Relaxed structures from a DFT study of the (21-32) twin boundary in WC-type MoP

They can include metastable forms and reference structures, such as a clean host or a free molecule. Learned potentials proposed many of the starting structures, and made any amorphous part.

One form of the boundary (MoP), relaxed in r2SCAN:
{"group": "P2_1", "cell": {"a": 4.537, "b": 25.283, "c": 7.21, "beta": 90.61}, "sites": [["Mo", "2a", 0.0002, 0.0581, 0.5643], ["Mo", "2a", 0.0054, 0.1908, 0.9671], ["Mo", "2a", 0.0075, 0.918, 0.173], ["Mo", "2a", 0.0134, 0.7824, 0.7597], ["Mo", "2a", 0.2325, 0.2331, 0.5715], ["Mo", "2a", 0.2402, 0.3834, 0.4292], ["Mo", "2a", 0.2443, 0.0926, 0.1684], ["Mo", "2a", 0.2468, 0.817, 0.3801], ["Mo", "2a", 0.2522, 0.5225, 0.0322], ["Mo", "2a", 0.2555, 0.6634, 0.6392], ["Mo", "2a", 0.2557, 0.9536, 0.7698], ["Mo", "2a", 0.4856, 0.3498, 0.0356], ["Mo", "2a", 0.4944, 0.4884, 0.6318], ["Mo", "2a", 0.4969, 0.1269, 0.764], ["P", "2a", 0.0044, 0.011, 0.266], ["P", "2a", 0.0081, 0.6519, 0.3432], ["P", "2a", 0.0104, 0.8728, 0.8706], ["P", "2a", 0.1974, 0.7776, 0.0736], ["P", "2a", 0.243, 0.1907, 0.2679], ["P", "2a", 0.2442, 0.4766, 0.332], ["P", "2a", 0.2452, 0.0462, 0.8671], ["P", "2a", 0.2502, 0.3315, 0.7266], ["P", "2a", 0.2573, 0.6145, 0.929], ["P", "2a", 0.2588, 0.9076, 0.4707], ["P", "2a", 0.4755, 0.2175, 0.8582], ["P", "2a", 0.4838, 0.2988, 0.3381], ["P", "2a", 0.4936, 0.4412, 0.9279], ["P", "2a", 0.4976, 0.0818, 0.4634]]}

One form of the boundary (MoP), relaxed in r2SCAN:
{"group": "P2_1", "cell": {"a": 4.537, "b": 23.397, "c": 7.21, "beta": 90.61}, "sites": [["Mo", "2a", 0.0054, 0.413, 0.3422], ["Mo", "2a", 0.0184, 0.7163, 0.5472], ["Mo", "2a", 0.024, 0.563, 0.939], ["Mo", "2a", 0.2234, 0.1016, 0.6582], ["Mo", "2a", 0.229, 0.9504, 0.2693], ["Mo", "2a", 0.2307, 0.2444, 0.0609], ["Mo", "2a", 0.2365, 0.8073, 0.8645], ["Mo", "2a", 0.268, 0.3759, 0.9272], ["Mo", "2a", 0.2728, 0.5268, 0.5376], ["Mo", "2a", 0.2919, 0.6781, 0.146], ["Mo", "2a", 0.4708, 0.1388, 0.26], ["Mo", "2a", 0.4846, 0.9886, 0.861], ["Mo", "2a", 0.488, 0.8347, 0.4667], ["P", "2a", 0.0058, 0.3572, 0.6366], ["P", "2a", 0.0159, 0.5137, 0.2403], ["P", "2a", 0.0347, 0.6625, 0.8422], ["P", "2a", 0.2033, 0.2023, 0.7521], ["P", "2a", 0.2254, 0.051, 0.3611], ["P", "2a", 0.2297, 0.9033, 0.9706], ["P", "2a", 0.2667, 0.3333, 0.2277], ["P", "2a", 0.2726, 0.476, 0.8338], ["P", "2a", 0.2735, 0.6284, 0.4393], ["P", "2a", 0.4231, 0.7843, 0.1643], ["P", "2a", 0.4706, 0.089, 0.9586], ["P", "2a", 0.4866, 0.2403, 0.3582], ["P", "2a", 0.4953, 0.9383, 0.5614]]}

One form of the boundary (MoP), relaxed in r2SCAN:
{"group": "P2_1", "cell": {"a": 4.537, "b": 23.714, "c": 7.21, "beta": 90.61}, "sites": [["Mo", "2a", 0.0014, 0.6023, 0.3361], ["Mo", "2a", 0.0089, 0.807, 0.857], ["Mo", "2a", 0.0114, 0.9556, 0.268], ["Mo", "2a", 0.2425, 0.4181, 0.3232], ["Mo", "2a", 0.2462, 0.1425, 0.2646], ["Mo", "2a", 0.2493, 0.2775, 0.708], ["Mo", "2a", 0.2505, 0.9925, 0.8708], ["Mo", "2a", 0.2535, 0.5674, 0.931], ["Mo", "2a", 0.2552, 0.846, 0.4675], ["Mo", "2a", 0.2575, 0.7163, 0.5292], ["Mo", "2a", 0.4856, 0.3795, 0.9309], ["Mo", "2a", 0.4947, 0.5297, 0.5356], ["Mo", "2a", 0.4953, 0.6745, 0.1366], ["P", "2a", 0.0046, 0.0552, 0.3638], ["P", "2a", 0.0081, 0.6961, 0.2202], ["P", "2a", 0.0158, 0.9039, 0.971], ["P", "2a", 0.2322, 0.2465, 0.3815], ["P", "2a", 0.245, 0.3726, 0.6229], ["P", "2a", 0.2464, 0.0915, 0.9699], ["P", "2a", 0.2524, 0.517, 0.2308], ["P", "2a", 0.258, 0.67, 0.8362], ["P", "2a", 0.2588, 0.9438, 0.5722], ["P", "2a", 0.2597, 0.7899, 0.1664], ["P", "2a", 0.4876, 0.4794, 0.8333], ["P", "2a", 0.4966, 0.3302, 0.2342], ["P", "2a", 0.4984, 0.1283, 0.5619]]}

One form of the boundary (56 Mo and 56 P atoms), relaxed in r2SCAN:
112
Lattice="9.0747 0 0 -0.0763 7.2099 0 0 0 25.2837" pbc="T T T"
Mo 2.287 4.05 0.31
Mo 6.818 4.046 0.285
P 3.383 6.228 0.603
P 7.917 6.225 0.591
Mo 1.107 6.949 1.169
Mo 5.657 6.952 1.206
P 2.315 1.89 1.489
P 6.873 1.903 1.488
Mo 4.6 2.627 2.055
Mo 0.043 2.652 2.071
P 1.164 4.81 2.347
P 5.72 4.783 2.356
Mo 3.446 5.505 2.937
Mo 7.963 5.52 2.942
P 0.085 0.49 3.216
P 4.614 0.496 3.253
Mo 2.352 1.227 3.834
Mo 6.879 1.219 3.864
P 3.483 3.345 4.098
P 8.017 3.369 4.185
Mo 1.192 4.068 4.685
Mo 5.71 4.125 4.711
P 2.35 6.245 4.957
P 6.86 6.286 5.025
Mo 0.111 6.926 5.478
Mo 4.57 6.945 5.56
P 5.707 1.945 6.011
P 1.071 1.99 6.01
Mo 3.38 2.718 6.385
P 0.147 4.863 6.688
P 4.659 4.787 6.84
Mo 7.896 1.473 6.895
Mo 2.332 5.466 7.278
Mo 6.906 5.676 7.334
P 3.106 0.528 7.36
P 7.873 3.598 8.055
Mo 1.076 3.022 8.511
Mo 5.633 3.156 8.572
P -0.006 0.812 8.856
P 4.574 1.053 8.882
Mo 6.754 0.289 9.471
Mo 2.19 0.255 9.567
P 1.106 5.279 9.582
P 5.554 5.375 9.641
Mo 3.338 4.639 10.298
Mo 7.857 4.616 10.275
P 2.222 2.5 10.557
P 6.764 2.467 10.629
Mo 4.481 1.732 11.19
Mo 9.044 1.714 11.167
P 3.306 6.736 11.52
P 7.838 6.765 11.471
Mo 1.026 6.028 12.056
Mo 5.584 6.033 12.066
P 8.994 3.882 12.349
P 4.454 3.9 12.351
Mo 2.181 3.164 12.927
Mo 6.712 3.16 12.952
P 1.082 0.984 13.232
P 5.615 0.982 13.245
Mo 3.342 0.258 13.848
Mo 7.891 0.261 13.811
P 2.125 5.307 14.129
P 6.684 5.32 14.131
Mo 4.399 4.582 14.697
Mo 8.955 4.558 14.713
P 3.278 2.427 14.997
P 7.834 2.4 14.989
Mo 1.036 1.69 15.584
Mo 5.552 1.705 15.579
P 4.384 6.714 15.895
P 8.913 6.719 15.858
Mo 2.119 5.99 16.506
Mo 6.646 5.983 16.475
P 5.515 3.864 16.739
P 0.982 3.841 16.827
Mo 7.806 3.142 17.327
Mo 3.288 3.085 17.353
P 6.648 0.965 17.599
P 2.138 0.924 17.667
Mo 8.888 0.284 18.119
Mo 4.429 0.264 18.202
P 7.927 5.22 18.652
P 3.291 5.265 18.653
Mo 5.618 4.492 19.027
P 8.851 2.347 19.329
P 4.34 2.422 19.482
Mo 1.102 5.737 19.537
Mo 6.666 1.744 19.92
Mo 2.093 1.534 19.976
P 5.892 6.681 20.002
P 1.125 3.612 20.697
Mo 3.366 4.054 21.214
Mo 7.922 4.188 21.153
P 4.424 6.157 21.524
P 9.004 6.398 21.498
Mo 2.245 6.921 22.113
P 7.893 1.931 22.224
Mo 6.809 6.955 22.209
P 3.444 1.835 22.283
Mo 1.142 2.594 22.917
Mo 5.66 2.57 22.94
P 6.776 4.71 23.199
P 2.234 4.743 23.27
Mo -0.045 5.496 23.809
Mo 4.518 5.478 23.832
P 1.16 0.445 24.112
P 5.693 0.473 24.162
Mo 3.414 1.176 24.707
Mo 7.972 1.182 24.698
P 0.004 3.328 24.99
P 4.545 3.31 24.992

One form of the boundary (MoP), relaxed in r2SCAN:
{"group": "P2_1", "cell": {"a": 4.537, "b": 25.045, "c": 7.21, "beta": 90.61}, "sites": [["Mo", "2a", 0.0619, 0.5069, 0.5277], ["Mo", "2a", 0.0647, 0.3655, 0.9292], ["Mo", "2a", 0.0771, 0.6475, 0.1293], ["Mo", "2a", 0.1375, 0.7893, 0.7367], ["Mo", "2a", 0.1737, 0.1838, 0.4681], ["Mo", "2a", 0.1812, 0.0422, 0.075], ["Mo", "2a", 0.1943, 0.9045, 0.6724], ["Mo", "2a", 0.2527, 0.756, 0.3312], ["Mo", "2a", 0.3071, 0.3342, 0.5136], ["Mo", "2a", 0.3119, 0.4715, 0.1219], ["Mo", "2a", 0.3244, 0.6131, 0.7286], ["Mo", "2a", 0.4023, 0.2169, 0.0707], ["Mo", "2a", 0.4315, 0.0774, 0.6706], ["Mo", "2a", 0.4376, 0.9358, 0.2731], ["P", "2a", 0.0628, 0.4593, 0.8245], ["P", "2a", 0.0672, 0.6013, 0.4318], ["P", "2a", 0.098, 0.74, 0.0186], ["P", "2a", 0.1718, 0.1355, 0.1736], ["P", "2a", 0.1868, 0.9963, 0.7765], ["P", "2a", 0.1891, 0.8531, 0.3857], ["P", "2a", 0.2584, 0.2826, 0.7913], ["P", "2a", 0.3098, 0.4262, 0.4232], ["P", "2a", 0.3211, 0.5655, 0.0276], ["P", "2a", 0.327, 0.7073, 0.6217], ["P", "2a", 0.3514, 0.3114, 0.1827], ["P", "2a", 0.4233, 0.1708, 0.7649], ["P", "2a", 0.433, 0.8887, 0.9726], ["P", "2a", 0.4376, 0.0301, 0.3724]]}

The cleaved cell (26 Mo and 26 P atoms), relaxed in r2SCAN:
52
Lattice="4.5373 0 0 -0.0763 7.2099 0 0 0 36.3969" pbc="T T F"
P 2.342 4.113 6.846
P 3.503 1.696 7.65
Mo 0.099 3.861 7.581
Mo 1.205 1.071 8.401
P 0.107 6.121 8.542
Mo 2.369 5.31 9.179
P 1.255 3.164 9.531
Mo 3.527 2.436 10.059
P 2.413 0.261 10.33
Mo 0.071 6.757 10.936
P 3.484 4.603 11.229
Mo 1.209 3.876 11.837
P 0.089 1.713 12.128
Mo 2.36 0.979 12.711
P 1.18 6.015 12.997
Mo 3.455 5.257 13.602
P 2.284 3.143 13.882
Mo 0.027 2.452 14.474
P 3.518 0.2 14.708
Mo 1.17 6.673 15.348
P -0.001 4.578 15.774
P 1.22 1.632 16.343
Mo 2.307 3.836 16.3
Mo 3.477 0.963 16.953
P 2.574 6.012 17.485
Mo 1.063 0.43 18.418
P 2.195 2.577 18.519
Mo 4.432 3.257 19.087
P 0.89 5.408 19.409
Mo 3.169 6.145 19.963
P 4.39 1.13 20.335
Mo 2.134 1.874 20.897
P 3.272 4.035 21.147
Mo 0.982 4.742 21.776
P 2.104 6.907 22.038
Mo 4.459 0.417 22.651
P 1.004 2.601 22.956
Mo 3.266 3.349 23.531
P 4.429 5.468 23.858
Mo 2.152 6.183 24.376
P 3.308 1.213 24.636
Mo 1.036 1.903 25.298
P 2.163 4.047 25.664
Mo 4.445 4.782 26.244
P 1.053 6.919 26.404
Mo 3.424 0.332 26.88
P 4.413 2.538 27.569
Mo 2.179 3.316 27.943
P 3.299 5.453 28.639
Mo 1.018 6.327 28.63
Mo 3.438 0.849 29.213
P 1.193 1.497 29.551

The cleaved cell (26 Mo and 26 P atoms, net moment 0.1 μB), relaxed in r2SCAN:
52
Lattice="4.5373 0 0 -0.0763 7.2099 0 0 0 36.3969" pbc="T T F"
P 3.491 5.659 6.869
Mo 1.246 5.404 7.606
P 0.108 3.246 7.675
Mo 2.352 2.621 8.425
P 1.335 0.458 8.559
Mo 3.521 6.848 9.198
P 2.397 4.713 9.564
Mo 0.132 3.981 10.086
P 3.559 1.799 10.346
Mo 1.294 1.086 10.953
P 0.086 6.144 11.257
Mo 2.351 5.421 11.874
P 1.253 3.242 12.136
Mo 3.521 2.513 12.724
P 2.391 0.368 13.029
Mo 0.05 6.839 13.622
P 3.48 4.667 13.906
Mo 1.21 3.944 14.483
P 0.073 1.792 14.794
Mo 2.343 1.061 15.383
P 1.18 6.08 15.667
Mo 3.453 5.334 16.269
P 2.276 3.225 16.553
Mo 0.017 2.527 17.141
P 3.508 0.276 17.376
Mo 1.161 6.75 18.013
P -0.008 4.653 18.439
P 1.202 1.707 19.017
Mo 2.301 3.91 18.97
Mo 3.461 1.044 19.618
P 2.567 6.088 20.161
Mo 1.038 0.482 21.09
P 2.156 2.642 21.192
Mo 4.386 3.314 21.778
P 0.858 5.46 22.085
Mo 3.143 6.183 22.659
P 4.346 1.178 23
Mo 2.081 1.911 23.573
P 3.229 4.068 23.835
Mo 0.938 4.776 24.439
P 2.053 6.946 24.74
Mo 4.397 0.483 25.319
P 0.954 2.643 25.655
Mo 3.216 3.381 26.21
P 4.325 5.528 26.452
Mo 2.076 6.226 27.091
P 3.277 1.234 27.361
Mo 1.03 1.774 27.911
P 1.983 3.996 28.461
Mo 4.183 4.999 28.688
Mo 3.45 0.047 29.354
P 1.106 6.961 29.527
